Relaxed structures from a DFT study of gaseous SiCl2(NH3); name: amminedichlorosilicon

They can include metastable forms and fragments. An ion may have rearranged or come apart. Learned potentials proposed many of the starting structures.

The neutral form of SiCl2(NH3) (2 Cl, 3 H, 1 N and 1 Si atoms, singlet), relaxed in ωB97X-D3(BJ):
7
pbc="F F F"
Si -0.164 -1.148 -0.762
Cl 1.961 -0.906 -0.756
Cl -0.706 0.393 -2.14
N -0.267 0.231 0.73
H -1.227 0.523 0.893
H 0.277 1.042 0.441
H 0.125 -0.134 1.594

The cation of SiCl2(NH3) (2 Cl, 3 H, 1 N and 1 Si atoms, charge +1, doublet), relaxed in ωB97X-D3(BJ):
7
pbc="F F F"
Si -0.04 -0.815 -0.835
Cl 1.937 -1.114 -0.867
Cl -0.755 0.419 -2.237
N -0.257 0.222 0.755
H -1.236 0.473 0.913
H 0.276 1.094 0.689
H 0.076 -0.278 1.583

The anion of SiCl2(NH3) (2 Cl, 3 H, 1 N and 1 Si atoms, charge -1, doublet), relaxed in ωB97X-D3(BJ):
7
pbc="F F F"
Si -1.747 -0.986 -0.957
Cl -2.159 0.909 0.107
Cl -0.19 -0.213 -2.326
N 1.28 0.135 0.974
H 1.427 0.238 -0.027
H 0.473 0.725 1.159
H 0.916 -0.809 1.07
